Relaxed surfaces of PbBiNi2O6 (R3)

Miller indices refer to the conventional cell with roughly a = 5.4 Å, c = 13.9 Å. A slab's termination, or an adsorbate's site, needn't be the most stable one. Unless it was free, the lattice is the bulk crystal's, which may come from another functional.

A (0001) slab (3 Bi, 6 Ni, 18 O and 3 Pb atoms, net moment 0.4 μB), relaxed in r2SCAN+U with the first 10 atoms held:
30
Lattice="5.4248 0 0 -2.7124 4.698 0 0 0 27.9954" pbc="T T F"
Ni 0 3.132 11.956
O -0.617 1.47 12.947
O 1.748 3.428 12.947
O -1.131 4.498 12.947
Bi 2.712 1.566 13.649
Ni 0 0 14.322
O 3.635 0.242 15.311
O 1.105 1.429 15.311
O 3.398 3.027 15.311
Pb 0 3.132 16.04
Ni 0 0 7.764
O 1.827 0.108 8.177
O 4.418 1.529 8.178
O 1.891 3.062 8.177
Bi -0.001 3.132 9.035
Ni 2.712 1.566 9.376
O 0.938 1.795 10.512
O -1.628 2.988 10.512
O 0.689 4.614 10.512
Pb 0 0 11.367
Ni 2.712 1.566 16.73
O -0.853 1.721 17.62
O 1.649 3.098 17.62
O -0.795 4.576 17.621
Bi 5.424 0 18.682
Ni -0.001 3.132 18.936
O 0.746 1.555 19.886
O -1.741 3.273 19.886
O 0.991 4.567 19.886
Pb 2.712 1.566 20.936

A (01-12) slab (3 Bi, 6 Ni, 18 O and 3 Pb atoms, net moment 0.7 μB), relaxed in r2SCAN+U with the first 10 atoms held:
30
Lattice="5.4248 0 0 0 5.6693 0 0 0 24.6212" pbc="T T F"
O 4.807 2.686 11.146
O 3.398 5.517 11.154
Pb 0 0.513 11.469
Bi 2.712 3.325 11.454
O 1.582 1.764 12.538
O 1.105 4.634 12.486
Ni 2.712 0.183 13.129
Ni 0 3.02 13.131
O 4.461 1.173 13.43
O 3.635 3.978 13.475
O 0.731 2.446 7.247
O 2.099 5.241 7.276
Bi 0.034 0.289 7.418
Pb 2.629 3.199 7.72
O 3.78 1.612 8.559
O 4.317 4.381 8.614
Ni 5.386 2.77 9.197
Ni 2.716 5.656 9.207
O 0.834 0.85 9.457
O 1.696 3.783 9.606
O 1.988 0.19 14.951
O 0.643 2.968 14.965
Bi 0.011 0.868 15.425
Pb 2.708 3.627 15.409
O 4.354 4.97 16.343
O 3.847 2.072 16.373
Ni 2.612 0.489 16.87
Ni 0.125 3.367 16.89
O 0.954 1.521 17.166
O 1.792 4.353 17.171
